Relaxed surfaces of LaZn10Al (I41/amd)

Miller indices refer to the conventional cell with roughly a = 10.6 Å, c = 6.8 Å. A slab's termination, or an adsorbate's site, needn't be the most stable one. Unless it was free, the lattice is the bulk crystal's, which may come from another functional.

A (110) slab (8 Al, 8 La and 80 Zn atoms), relaxed in r2SCAN:
96
Lattice="6.8968 0 0 0 14.865 0 0 0 30.505" pbc="T T F"
Al 2.586 9.291 7.921
La 6.035 9.291 8.008
Zn 3.831 6.927 8.306
Zn 1.342 11.654 8.306
Zn 4.398 4.462 8.648
Zn 0.774 14.119 8.648
Zn 6.349 6.205 8.902
Zn 5.721 12.377 8.902
Zn 1.952 5.105 8.974
Zn 3.221 13.477 8.974
Zn 6.742 3.765 9.51
Zn 5.328 14.816 9.51
Zn 1.604 7.499 9.564
Zn 3.568 11.082 9.564
Zn 0.462 1.316 10.115
Zn 4.711 2.4 10.115
Zn 3.896 8.652 10.324
Zn 1.277 9.929 10.324
Zn 2.987 0.547 10.658
Zn 2.185 3.169 10.658
Zn 6.356 7.977 10.916
Zn 5.713 10.605 10.916
Al 0.789 5.593 11.478
Al 4.383 12.989 11.478
La 4.227 5.593 11.602
La 0.946 12.989 11.602
Zn 5.683 0.567 12.077
Zn 6.386 3.149 12.077
Zn 2.172 8.017 12.168
Zn 3 10.564 12.168
Zn 1.272 1.262 12.667
Zn 3.9 2.454 12.667
Zn 4.675 8.679 12.845
Zn 0.497 9.902 12.845
Zn 1.713 3.741 13.296
Zn 3.459 14.84 13.296
Zn 6.876 7.437 13.419
Zn 5.194 11.144 13.419
Zn 6.392 4.949 13.97
Zn 2.177 6.2 14.001
Zn 2.996 12.381 14.001
Zn 5.677 13.632 13.97
Zn 3.906 4.284 14.584
Zn 1.266 14.297 14.584
Zn 4.68 6.851 14.672
Zn 0.492 11.73 14.672
Al 2.586 1.858 15.177
La 6.035 1.858 15.177
La 2.586 9.291 15.328
Al 6.035 9.291 15.328
Zn 1.232 4.298 15.833
Zn 3.941 14.283 15.833
Zn 0.458 6.865 15.92
Zn 4.715 11.716 15.92
Zn 5.625 4.948 16.504
Zn 2.944 6.199 16.535
Zn 2.229 12.382 16.535
Zn 6.444 13.633 16.504
Zn 1.745 0.005 17.086
Zn 3.427 3.711 17.086
Zn 5.162 7.408 17.209
Zn 0.011 11.173 17.209
Zn 3.946 1.247 17.66
Zn 1.227 2.47 17.66
Zn 0.452 8.694 17.838
Zn 4.721 9.887 17.838
Zn 6.449 0.585 18.337
Zn 5.621 3.132 18.337
Zn 2.938 8 18.428
Zn 2.235 10.582 18.428
La 0.779 5.556 18.903
La 4.394 13.025 18.903
Al 4.238 5.556 19.027
Al 0.935 13.025 19.027
Zn 2.265 0.544 19.589
Zn 2.908 3.172 19.589
Zn 5.634 7.98 19.847
Zn 6.436 10.602 19.847
Zn 4.725 1.22 20.181
Zn 0.447 2.496 20.181
Zn 1.262 8.748 20.39
Zn 3.91 9.833 20.39
Zn 0.12 0.067 20.941
Zn 5.053 3.649 20.941
Zn 3.293 7.383 20.995
Zn 1.879 11.198 20.995
Zn 5.4 6.044 21.531
Zn 6.669 12.537 21.531
Zn 2.9 4.944 21.603
Zn 2.272 13.637 21.603
Zn 0.95 6.687 21.857
Zn 4.223 11.895 21.857
Zn 0.382 4.222 22.199
Zn 4.79 14.359 22.199
La 2.586 1.858 22.497
Al 6.035 1.858 22.584

A (110) slab (4 Al, 4 La and 40 Zn atoms), relaxed in r2SCAN with the first 20 atoms held:
48
Lattice="6.8968 0 0 3.4484 7.4325 0 0 0 29.8919" pbc="T T F"
Zn 5.661 0.586 12.149
Zn 6.408 3.13 12.149
Zn 1.236 1.245 12.808
Zn 3.937 2.471 12.808
Zn 3.448 0 13.394
Zn 1.724 3.716 13.394
Zn 6.408 4.961 13.981
Zn 9.109 6.188 13.981
Zn 3.937 4.302 14.639
Zn 4.684 6.846 14.639
Al 2.586 1.858 15.252
La 6.035 1.858 15.252
Zn 8.133 4.302 15.866
Zn 7.385 6.846 15.866
Zn 5.661 4.961 16.524
Zn 2.96 6.188 16.524
Zn 1.724 0 17.111
Zn 3.448 3.716 17.111
Zn 3.937 1.245 17.697
Zn 1.236 2.471 17.697
Al 6.035 1.858 7.87
La 2.586 1.858 7.99
Zn 4.677 4.288 8.339
Zn 3.944 6.861 8.339
Zn 9.12 4.97 8.962
Zn 6.398 6.179 8.962
Zn 6.942 3.737 9.509
Zn 8.575 7.412 9.509
Zn 7.347 1.262 10.276
Zn 4.722 2.455 10.276
Zn 2.951 0.55 10.897
Zn 2.222 3.166 10.897
Al 7.759 5.574 11.47
La 4.311 5.574 11.566
Zn 6.428 0.58 18.369
Zn 5.641 3.136 18.369
La 7.759 5.574 18.847
Al 4.311 5.574 18.978
Zn 2.201 0.557 19.721
Zn 2.972 3.159 19.721
Zn 4.7 1.279 20.246
Zn 7.369 2.438 20.246
Zn 6.844 0.072 20.965
Zn 5.225 3.644 20.965
Zn 3.114 5.056 21.484
Zn 5.507 6.093 21.484
Zn 7.507 4.363 21.817
Zn 8.011 6.786 21.817

A (210) slab (10 Al, 10 La and 100 Zn atoms), relaxed in r2SCAN:
120
Lattice="6.8968 0 0 0 23.5036 0 0 0 27.3918" pbc="T T F"
Zn 6.783 2.693 7.982
Zn 2.721 9.711 8.284
Zn 0.754 21.375 8.301
Zn 4.757 1.4 8.68
Zn 2.238 7.182 8.702
Zn 1.27 18.9 8.715
Zn 0.27 9.072 8.769
Zn 5.085 10.602 8.838
Zn 5.626 13.13 8.845
Zn 3.21 20.838 8.813
Zn 0.459 0.341 8.93
Al 1.013 4.758 8.933
Zn 3.106 12.155 8.931
Zn 5.32 22.334 8.862
Zn 2.245 2.233 8.971
La 4.383 4.707 9.029
Zn 4.666 8.095 9.039
Zn 1.211 14.058 9.072
Al 2.389 16.468 9.052
La 6.04 16.513 9.106
Zn 5.689 19.812 9.088
Zn 0.622 11.486 9.446
Zn 2.982 23.242 9.695
Zn 6.834 6.963 10.002
Zn 3.529 18.69 10.037
Zn 3.81 14.392 10.1
Zn 6.387 2.577 10.538
Zn 5.705 0.148 11.116
Zn 3.907 2.119 11.114
Zn 2.201 6.075 11.117
Zn 4.611 11.915 11.145
Zn 6.32 13.959 11.204
Zn 1.243 17.838 11.162
Zn 1.76 3.531 11.282
Al 5.93 9.385 11.253
Al 4.404 21.159 11.305
Zn 1.312 0.966 11.443
Zn 4.657 6.916 11.426
La 2.508 9.393 11.423
Zn 2.111 12.732 11.357
Zn 1.674 15.277 11.408
La 0.945 21.166 11.431
Zn 6.458 4.927 11.497
Zn 3.901 16.614 11.519
Zn 5.669 18.666 11.496
Zn 3.965 4.454 12.321
Zn 6.871 11.693 12.347
Zn 6.369 16.229 12.399
Zn 3.48 23.478 12.47
Zn 0.456 7.265 12.659
Zn 2.987 19.019 12.678
Zn 1.28 4.835 13.532
Zn 2.986 6.853 13.515
Zn 4.68 10.759 13.451
Zn 0.453 18.604 13.544
Zn 5.666 22.528 13.475
Zn 2.167 16.6 13.613
Al 2.609 2.35 13.696
La 6.055 2.35 13.696
Zn 5.162 8.218 13.675
Al 0.768 14.102 13.696
La 4.245 14.102 13.696
Zn 5.162 19.986 13.717
Zn 0.453 9.601 13.848
Zn 2.167 11.605 13.779
Zn 5.666 5.677 13.916
Zn 4.68 17.446 13.941
Zn 2.986 21.351 13.876
Zn 1.28 23.37 13.86
Zn 2.987 9.185 14.714
Zn 0.456 20.94 14.732
Zn 3.48 4.726 14.922
Zn 6.369 11.976 14.993
Zn 6.871 16.512 15.045
Zn 3.965 0.246 15.071
Zn 1.312 3.734 15.949
Zn 5.669 9.538 15.896
Zn 3.901 11.591 15.873
Zn 6.458 23.277 15.894
La 0.945 7.039 15.961
Zn 1.674 12.927 15.984
Zn 2.111 15.472 16.035
La 2.508 18.811 15.968
Zn 4.657 21.288 15.966
Zn 1.76 1.169 16.109
Al 4.404 7.045 16.087
Al 5.93 18.819 16.139
Zn 1.243 10.366 16.23
Zn 6.32 14.245 16.188
Zn 4.611 16.289 16.247
Zn 3.907 2.582 16.278
Zn 5.705 4.553 16.276
Zn 2.201 22.13 16.275
Zn 6.387 2.124 16.853
Zn 3.81 13.813 17.292
Zn 3.529 9.515 17.355
Zn 6.834 21.241 17.39
Zn 2.982 4.963 17.697
Zn 0.622 16.718 17.946
Zn 5.689 8.392 18.304
Al 2.389 11.737 18.34
La 6.04 11.691 18.285
Zn 1.211 14.146 18.32
Zn 2.245 2.467 18.421
Zn 4.666 20.109 18.353
La 4.383 23.498 18.363
Zn 0.459 4.359 18.462
Zn 5.32 5.87 18.53
Zn 5.626 15.074 18.547
Zn 3.106 16.05 18.46
Al 1.013 23.446 18.459
Zn 3.21 7.367 18.579
Zn 5.085 17.602 18.553
Zn 0.27 19.133 18.623
Zn 4.757 3.3 18.712
Zn 1.27 9.304 18.677
Zn 2.238 21.022 18.69
Zn 0.754 6.829 19.09
Zn 2.721 18.493 19.108
Zn 6.783 2.008 19.41

A (100) slab (4 Al, 4 La and 40 Zn atoms), relaxed in r2SCAN with the first 20 atoms held:
48
Lattice="6.8968 0 0 0 10.5111 0 0 0 24.8563" pbc="T T F"
Zn 1.724 2.628 10.448
Zn 5.173 7.883 10.448
Zn 6.408 1.333 10.914
Zn 6.408 3.923 10.914
Zn 0.488 6.588 10.914
Zn 0.488 9.178 10.914
Zn 2.213 0.466 11.781
Zn 2.213 4.79 11.781
Zn 4.684 5.721 11.781
Zn 4.684 10.045 11.781
Zn 0 0 13.076
Al 0.862 2.628 13.076
La 4.311 2.628 13.076
Zn 0 5.256 13.076
La 2.586 7.883 13.076
Al 6.035 7.883 13.076
Zn 2.213 0.466 14.37
Zn 2.213 4.79 14.37
Zn 4.684 5.721 14.37
Zn 4.684 10.045 14.37
Zn 3.448 0 7.754
Zn 3.448 5.256 7.754
Al 2.68 2.628 7.905
La 6.018 2.628 7.95
La 0.879 7.883 7.95
Al 4.217 7.883 7.905
Zn 1.22 0.454 8.971
Zn 1.22 4.801 8.971
Zn 5.677 5.71 8.971
Zn 5.677 10.057 8.971
Zn 3.964 1.318 9.988
Zn 3.964 3.938 9.988
Zn 2.933 6.573 9.988
Zn 2.933 9.193 9.988
Zn 6.373 1.388 15.335
Zn 6.373 3.867 15.335
Zn 0.524 6.644 15.335
Zn 0.524 9.123 15.335
Zn 1.783 2.628 15.731
Zn 5.114 7.883 15.731
Zn 3.841 1.309 16.357
Zn 3.841 3.947 16.357
Zn 3.056 6.564 16.357
Zn 3.056 9.202 16.357
Zn 1.309 0.422 16.911
Zn 1.309 4.834 16.911
Zn 5.588 5.677 16.911
Zn 5.588 10.089 16.911

A (310) slab (8 Al, 8 La and 80 Zn atoms), relaxed in r2SCAN with the first 34 atoms held:
96
Lattice="6.8968 0 0 3.4484 16.6196 0 0 0 28.9765" pbc="T T F"
Zn 3.937 1.948 12.028
Zn 9.109 16.587 12.282
Zn 1.236 0.851 12.576
Zn 3.937 4.405 12.847
Zn 7.385 7.229 12.806
La 4.311 14.127 12.826
Al 7.759 14.127 12.826
Zn 4.684 10.782 13.076
Zn 9.109 11.666 13.371
Zn 7.385 9.685 13.625
Zn 3.448 0 13.657
Zn 2.96 6.934 13.69
Zn 5.173 8.31 13.657
Zn 1.236 4.953 13.943
Zn 5.661 5.837 14.238
Al 2.586 2.493 14.488
La 6.035 2.493 14.488
Zn 2.96 9.391 14.509
Zn 6.408 12.215 14.468
Zn 9.109 15.768 14.738
Zn 1.236 0.032 15.033
Zn 3.448 4.986 15.319
Zn 8.621 13.296 15.319
Zn 6.408 14.671 15.287
Zn 3.937 11.92 15.352
Zn 5.661 9.939 15.605
Zn 8.133 10.823 15.9
Zn 3.937 0.581 16.13
Al 4.311 7.479 16.15
La 7.759 7.479 16.15
Zn 3.937 14.377 16.171
Zn 1.236 4.134 16.4
Zn 5.661 5.018 16.695
Zn 3.937 3.038 16.949
Al 9.548 15.887 7.935
La 6.109 15.836 8.008
Zn 2.759 9.033 8.108
Zn 5.713 12.509 8.165
Zn 8.205 13.454 8.234
Zn 3.158 11.549 8.405
Zn 5.133 9.993 8.535
Zn 6.912 1.73 8.586
Zn 7.199 8.47 8.713
Zn 2.24 6.563 8.873
Zn 7.573 10.954 9.041
Zn 4.699 7.519 9.057
Zn 3.914 13.919 9.27
Al 0.955 4.11 9.391
La 4.373 4.174 9.541
Zn 4.713 0.908 9.672
Zn 2.267 1.753 9.883
Zn 6.843 6.498 10.163
Zn 8.635 15.009 10.323
Zn 3.975 16.365 10.314
Zn 6.43 13.628 10.404
Zn 4.677 11.609 10.625
Zn 9.076 12.478 10.749
Al 5.967 9.13 11.114
Zn 6.407 2.245 11.157
La 2.537 9.155 11.248
Zn 6.434 16.083 11.199
Zn 2.192 5.824 11.409
Zn 4.668 6.704 11.607
Zn 1.746 3.325 11.911
Zn 6.433 4.706 11.945
Zn 6.931 11.585 11.9
Zn 6.434 0.247 17.009
Zn 1.753 1.653 17.046
Zn 3.455 10.008 17.082
Zn 8.1 14.895 17.342
Zn 5.642 15.775 17.557
Zn 6.396 2.709 17.656
La 5.962 12.427 17.755
Zn 2.994 5.504 17.877
Al 9.397 12.5 17.861
Zn 5.661 9.144 18.033
Zn 8.126 10.043 18.333
Zn 2.946 7.903 18.638
Zn 5.269 6.599 18.708
Zn 3.371 15.103 18.782
Zn 7.419 5.232 18.865
Zn 2.221 3.275 19.104
Zn 4.723 4.105 19.279
La 4.381 0.835 19.409
Al 1.001 0.814 19.538
Zn 7.337 7.77 19.618
Zn 8.084 14.151 19.865
Zn 5.672 15.086 20.097
Zn 6.787 3.021 20.167
Zn 3.721 13.278 20.347
Zn 4.723 8.53 20.366
Zn 8.595 11.747 20.457
Zn 6.661 10.127 20.556
Zn 2.253 9.267 20.692
Zn 4.204 10.917 20.86
Zn 6.2 12.674 20.901

A (211) slab (6 Al, 6 La and 60 Zn atoms), relaxed in r2SCAN with the first 28 atoms held:
72
Lattice="8.1935 0 0 3.8395 11.9711 0 0 0 27.69" pbc="T T F"
Zn 11.037 9.415 11.704
Zn 6.859 1.88 11.973
Al 6.614 11.899 12.049
Zn 2.319 4.992 12.101
Zn 6.754 7.366 12.418
Zn 9.399 11.364 12.408
Zn 5.291 9.519 12.535
Zn 9.376 7.674 12.661
Zn 3.828 11.672 12.652
Zn 4.423 2.075 12.968
Al 3.968 7.139 13.02
Zn 8.077 5.187 13.096
Zn 7.738 9.623 13.365
La 1.323 2.38 13.991
Zn 3.98 4.459 14.015
Zn 6.416 3.446 14.053
Zn 6.544 0.832 14.388
Zn 4.097 0 14.477
Zn 1.92 5.986 14.477
Zn 6.017 5.986 14.477
Zn 5.489 11.139 14.566
Zn 8.053 7.512 14.938
Zn 5.617 8.525 14.9
La 10.71 9.591 14.962
Zn 4.295 2.348 15.589
Al 8.065 4.832 15.933
Zn 3.956 6.784 15.857
Zn 7.61 9.896 15.986
Zn 5.642 4.476 8.057
Al 9.478 7.014 8.352
Zn 8.155 4.596 8.532
Zn 4.102 6.566 8.505
Zn 1.372 2.473 8.569
Zn 3.984 2.651 8.719
Zn 6.766 6.74 8.687
Zn 11.089 9.07 9.056
Zn 2.729 0.413 9.215
Al 6.875 2.294 9.182
Zn 2.455 4.732 9.256
Zn 4.998 10.568 10.022
Zn 10.735 11.509 9.952
La 8.042 9.499 10.114
Zn 5.142 8.028 10.337
Zn 4.877 1.011 10.473
Zn 2.714 7.019 10.65
Zn 0.694 1.101 10.673
Zn 8.371 6.218 10.705
Zn 8.479 3.65 11.019
Zn 2.759 2.636 11.054
La 5.342 4.712 11.137
Zn 8.209 0.27 16.302
Zn 2.679 4.333 16.349
Zn 6.77 2.425 16.424
Zn 2.66 0.586 16.546
Zn 5.322 4.59 16.656
Al 5.421 0.07 16.809
Zn 9.69 6.942 16.979
Zn 5.196 10.064 17.028
Zn 1.045 2.546 17.116
La 6.611 7.228 17.807
Zn 3.515 8.278 18.001
Zn 9.274 9.335 18.026
Zn 3.689 5.807 18.363
Zn 11.396 10.748 18.35
Zn 7.063 3.997 18.534
Zn 7.168 10.833 18.465
Zn 9.503 4.915 18.57
Zn 1.351 0.429 18.836
La 3.98 2.482 18.77
Zn 7.065 1.328 18.864
Zn 9.274 11.522 19.461
Zn 9.041 2.765 19.721

A (001) slab (8 Al, 8 La and 80 Zn atoms), relaxed in r2SCAN with the first 36 atoms held:
96
Lattice="10.5111 0 0 0 10.5111 0 0 0 29.0599" pbc="T T F"
Zn 0 0 12.131
Zn 0 5.256 12.131
Zn 2.162 6.588 12.619
Zn 8.349 6.588 12.619
Zn 2.162 9.178 12.619
Zn 8.349 9.178 12.619
Al 0 2.628 12.993
La 5.256 7.883 12.993
Zn 3.961 0.466 13.366
Zn 6.55 0.466 13.366
Zn 3.961 4.79 13.366
Zn 6.55 4.79 13.366
Zn 2.628 2.628 13.855
Zn 7.883 2.628 13.855
Zn 1.295 0.466 14.343
Zn 9.216 0.466 14.343
Zn 1.295 4.79 14.343
Zn 9.216 4.79 14.343
Al 5.256 2.628 14.717
La 0 7.883 14.717
Zn 3.094 6.588 15.091
Zn 7.418 6.588 15.091
Zn 3.094 9.178 15.091
Zn 7.418 9.178 15.091
Zn 5.256 0 15.579
Zn 5.256 5.256 15.579
Zn 3.094 1.333 16.067
Zn 7.418 1.333 16.067
Zn 3.094 3.923 16.067
Zn 7.418 3.923 16.067
La 0 2.628 16.441
Al 5.256 7.883 16.441
Zn 1.295 5.721 16.815
Zn 9.216 5.721 16.815
Zn 1.295 10.045 16.815
Zn 9.216 10.045 16.815
Al 5.256 2.628 8.089
La 0 7.883 8.062
Zn 3.095 6.595 8.226
Zn 7.417 6.595 8.226
Zn 3.095 9.172 8.226
Zn 7.417 9.172 8.226
Zn 5.256 0.072 8.541
Zn 5.256 5.183 8.541
Zn 3.047 1.339 8.981
Zn 7.464 1.339 8.981
Zn 3.047 3.917 8.981
Zn 7.464 3.917 8.981
Al 5.256 7.883 9.367
La 0 2.628 9.632
Zn 1.29 5.661 9.85
Zn 9.222 5.661 9.85
Zn 1.29 10.105 9.85
Zn 9.222 10.105 9.85
Zn 2.643 7.883 10.475
Zn 7.868 7.883 10.475
Zn 3.966 5.692 10.837
Zn 6.545 5.692 10.837
Zn 3.966 10.074 10.837
Zn 6.545 10.074 10.837
Al 0 7.883 11.274
La 5.256 2.628 11.395
Zn 2.17 1.341 11.619
Zn 8.341 1.341 11.619
Zn 2.17 3.915 11.619
Zn 8.341 3.915 11.619
Zn 2.584 7.883 17.327
Zn 7.928 7.883 17.327
Zn 3.961 5.74 17.803
Zn 6.55 5.74 17.803
Zn 3.961 10.027 17.803
Zn 6.55 10.027 17.803
La 5.256 2.628 18.237
Al 0 7.883 18.305
Zn 2.203 1.335 18.509
Zn 8.308 1.335 18.509
Zn 2.203 3.92 18.509
Zn 8.308 3.92 18.509
Zn 0 0.045 18.955
Zn 0 5.211 18.955
Zn 2.16 6.617 19.651
Zn 8.351 6.617 19.651
Zn 2.16 9.15 19.651
Zn 8.351 9.15 19.651
La 5.256 7.883 19.815
Al 0 2.628 19.937
Zn 3.97 0.333 20.39
Zn 6.541 0.333 20.39
Zn 3.97 4.922 20.39
Zn 6.541 4.922 20.39
Zn 2.874 2.628 20.714
Zn 7.637 2.628 20.714
Zn 1.362 0.616 21.097
Zn 9.149 0.616 21.097
Zn 1.362 4.64 21.097
Zn 9.149 4.64 21.097

A (101) slab (4 Al, 4 La and 40 Zn atoms), relaxed in r2SCAN with the first 16 atoms held:
48
Lattice="8.1935 0 0 1.4513 8.0639 0 0 0 26.7748" pbc="T T F"
Al 7.596 2.926 11.747
Zn 2.189 3.567 11.804
Zn 8.721 5.554 11.804
Zn 7.584 0.098 12.166
Zn 4.811 3.415 12.166
Zn 3.488 1.178 12.62
Zn 6.6 7.256 12.62
La 3.5 6.351 13.188
Zn 1.052 1.487 13.586
Zn 6.472 4.804 13.586
Zn 0.726 4.032 13.909
Zn 3.173 3.26 14.232
Zn 8.593 6.577 14.232
La 6.145 1.713 14.63
Zn 3.045 0.808 15.198
Zn 6.157 6.885 15.198
Zn 3.972 3.923 7.887
Zn 3.452 6.312 7.94
Zn 9.387 7.246 7.887
Zn 1.711 0.804 8.407
Zn 5.917 5.574 8.407
La 0.812 4.104 8.899
Zn 7.563 1.244 9.419
Zn 5.935 3.192 9.419
Zn 3.467 2.207 9.658
Zn 7.609 7.053 9.658
Al 4.855 7.485 10.097
Zn 3.756 4.911 10.305
Zn 2.128 6.859 10.305
Zn 1.484 1.153 11.032
Zn 5.487 1.162 11.003
Zn 6.22 5.289 11.032
Zn 4.823 4.589 15.666
Zn 2 7.966 15.666
Zn 0.959 2.52 15.999
Zn 7.473 4.529 15.999
Al 2.055 5.144 16.029
Zn 4.083 6.839 16.658
Zn 3.398 2.761 16.998
Zn 8.142 6.887 16.998
Al 4.652 0.464 17.478
Zn 7.517 1.155 17.783
Zn 5.839 3.161 17.783
Zn 1.906 0.964 17.947
Zn 6.109 5.737 17.947
Zn 3.724 4.888 18.362
Zn 2.1 6.831 18.362
La 8.882 4.001 18.726

A (312) slab (10 Al, 10 La and 100 Zn atoms), relaxed in r2SCAN with the first 40 atoms held:
120
Lattice="8.1935 0 0 2.3882 19.4301 0 0 0 27.6058" pbc="T T F"
Zn 6.416 3.461 11.684
Zn 9.399 11.548 11.654
Zn 2.505 14.072 11.725
Zn 3.98 4.461 11.849
Zn 3.828 11.801 11.955
Zn 7.738 9.651 12.244
Zn 6.159 17.095 12.473
Zn 1.92 5.865 12.606
Zn 6.017 5.865 12.606
Zn 8.262 14.064 12.739
Zn 4.295 2.078 12.969
Zn 2.4 19.358 13.258
Zn 8.053 7.268 13.363
Zn 5.617 8.269 13.529
Zn 3.723 17.088 13.487
Zn 2.634 0.181 13.558
Zn 5.489 10.896 13.724
Zn 6.742 2.014 13.803
Al 8.065 4.443 13.803
La 2.517 9.301 13.803
Zn 7.936 11.729 13.803
La 5.162 14.158 13.803
Al 7.808 19.016 13.803
Zn 2.19 12.562 13.882
Zn 2.657 3.848 14.048
Zn 3.956 6.371 14.118
Zn 2.062 15.19 14.077
Zn 7.82 16.191 14.242
Zn 5.279 4.101 14.348
Zn 0.996 1.95 14.637
Zn 7.61 9.395 14.867
Zn 5.759 17.594 14.999
Zn 9.856 17.594 14.999
Zn 1.52 6.364 15.132
Zn 8.134 13.808 15.362
Zn 3.851 11.658 15.651
Zn 3.699 18.998 15.757
Zn 7.068 0.568 15.922
Zn 5.174 9.387 15.881
Zn 6.473 11.911 15.951
Zn 4.653 2.034 7.893
Zn 3.079 10.055 8.113
Zn 9.495 17.389 8.413
Zn 5.224 15.358 8.525
Zn 2.672 3.241 8.592
Zn 6.607 13.195 8.713
Zn 7.839 15.478 8.687
Zn 8.43 4.231 8.789
Zn 8.324 6.774 8.844
Zn 2.505 7.741 8.831
Zn 3.806 17.442 8.91
Al 2.772 0.458 8.993
Zn 4.998 8.586 9.025
Zn 6.887 2.314 9.146
La 5.398 5.255 9.08
La 8.083 10.141 9.083
Al 2.544 15.046 9.087
Zn 7.985 19.395 9.079
Zn 5.082 11.251 9.167
Zn 2.582 12.226 9.282
Zn 0.04 0.112 9.373
Zn 6.337 17.432 9.633
Zn 2.274 5.416 9.962
Zn 8.738 13.521 10.075
Zn 4.561 13.589 10.313
Zn 4.433 2.358 10.424
Zn 2.799 9.771 10.687
Zn 6.696 7.661 10.752
Zn 6.616 15.006 10.985
Zn 8.05 5.4 11.133
Zn 1.143 7.859 11.112
Zn 4.128 16.015 11.152
Al 3.924 7.288 11.312
Zn 4.019 18.601 11.305
Zn 6.519 19.413 11.345
Zn 6.592 0.848 11.436
La 1.317 2.436 11.402
Zn 5.277 9.739 11.392
Al 6.652 12.172 11.384
La 9.186 17.009 11.468
La 3.952 1.602 16.091
Zn 6.927 3.185 16.126
Zn 1.229 4.016 16.221
La 6.692 6.454 16.151
Al 9.222 11.292 16.217
Zn 2.399 13.713 16.208
Zn 3.707 4.856 16.31
Al 3.748 16.138 16.264
Zn 3.556 7.46 16.427
Zn 6.53 15.577 16.494
Zn 7.802 18.108 16.512
Zn 1.077 8.451 16.622
Zn 9.161 15.789 16.842
Zn 4.873 13.666 16.928
Zn 3.114 9.873 17.277
Zn 0.806 1.716 17.43
Zn 7.15 9.934 17.526
Zn 5.385 17.956 17.618
Zn 1.375 6.023 18.029
Zn 5.387 4.002 18.205
Zn 5.097 11.22 18.318
Zn 6.667 1.688 18.397
Zn 7.973 4.027 18.424
Zn 2.608 12.207 18.428
Al 2.58 3.61 18.53
Al 5.155 8.434 18.51
La 7.792 13.308 18.532
La 2.262 18.118 18.47
Zn 2.686 14.847 18.572
Zn 3.939 6.068 18.664
Zn 5.169 15.674 18.788
Zn 7.54 16.639 18.769
Zn 2.504 0.66 18.892
Zn 8.082 8.007 18.933
Zn 9.283 10.277 18.892
Zn 7.429 19.129 18.94
Zn 2.492 8.119 19.085
Zn 6.481 6.09 19.195
Zn 4.433 2.067 19.411
Zn 4.619 13.377 19.519

A (321) slab (8 Al, 8 La and 80 Zn atoms), relaxed in r2SCAN with the first 38 atoms held:
96
Lattice="8.1935 0 0 0.9368 17.3168 0 0 0 26.4775" pbc="T T F"
Zn 2.844 8.553 11.335
Zn 8.262 13.35 11.528
Zn 1.206 10.611 11.584
La 5.419 3.805 11.785
Zn 3.828 10.965 11.752
Zn 0.326 2.752 11.964
Zn 7.82 15.908 12.014
Zn 0.726 0.182 12.121
Zn 4.822 0.182 12.121
Zn 5.291 8.841 12.121
Zn 2.762 1.774 12.228
Zn 2.062 14.929 12.278
Zn 6.754 6.716 12.49
La 5.162 13.876 12.457
Zn 2.319 4.332 12.714
Zn 1.182 7.071 12.658
Zn 7.738 9.128 12.907
Al 3.968 6.631 13.128
Zn 2.19 12.457 13.19
Zn 6.859 1.27 13.287
Zn 7.936 11.666 13.464
Zn 8.077 4.745 13.64
Zn 5.489 10.875 13.737
Al 3.711 16.702 13.799
Zn 8.134 14.204 14.021
Zn 4.423 1.684 14.213
Zn 6.497 16.261 14.269
Zn 0.925 16.616 14.437
La 2.517 9.456 14.471
Zn 5.617 8.403 14.649
Zn 3.98 4.242 14.699
Zn 1.92 5.833 14.806
Zn 6.017 5.833 14.806
Zn 2.388 14.491 14.806
Zn 8.053 7.424 14.913
Zn 6.416 3.263 14.963
La 1.323 2.21 15.142
Zn 3.851 12.367 15.175
Zn 7.767 1.168 7.985
Zn 5.503 0.324 8.128
Zn 3.994 16.795 8.428
Zn 6.547 10.966 8.522
Zn 5.782 2.91 8.562
Al 1.332 5.514 8.6
Zn 4.153 4.983 8.83
Zn 2.871 7.636 8.846
Zn 6.75 5.335 8.983
Zn 4.128 14.44 9.202
La 1.057 15.524 9.194
Zn 2.457 10.221 9.281
Zn 8.679 11.837 9.331
Zn 8.199 3.284 9.369
Zn 4.887 9.358 9.442
Zn 4.43 11.958 9.4
Zn 6.584 13.388 9.41
Zn 1.428 1.092 9.691
La 8.013 8.295 9.785
Zn 4.06 1.467 9.868
Zn 6.158 15.904 9.963
Zn 2.456 3.476 10.078
Zn 5.12 6.918 10.291
Al 6.85 0.969 10.527
Zn 2.463 12.925 10.561
Zn 2.753 5.962 10.845
Zn 3.728 16.44 11
Zn 8.402 5.231 11.079
Al 6.603 11.076 11.217
Zn 6.493 12.722 15.352
Zn 7.616 9.989 15.479
Zn 4.837 14.78 15.589
Al 1.067 12.255 15.723
Zn 6.563 0.789 15.846
Zn 4.01 0.071 16.084
Zn 3.952 6.803 16.149
Zn 5.205 10.436 16.386
Zn 2.537 16.412 16.645
Al 8.111 5.074 16.691
Zn 4.268 2.585 16.978
Zn 2.679 4.679 17.032
Zn 5.39 4.902 17.14
Zn 1.445 7.291 17.055
La 7.849 15.032 17.154
Zn 3.436 8.871 17.5
Zn 3.209 11.37 17.528
Zn 2.766 13.972 17.485
Zn 6.801 2.818 17.575
Zn 1.049 9.872 17.615
Zn 7.172 11.492 17.647
Zn 5.192 13.098 17.635
La 6.587 7.876 17.682
Zn 8.159 0.674 17.984
Zn 2.646 0.9 18.138
Zn 1.115 2.98 18.12
Zn 4.799 15.703 18.075
Al 5.466 0.521 18.323
Zn 1.113 12.358 18.424
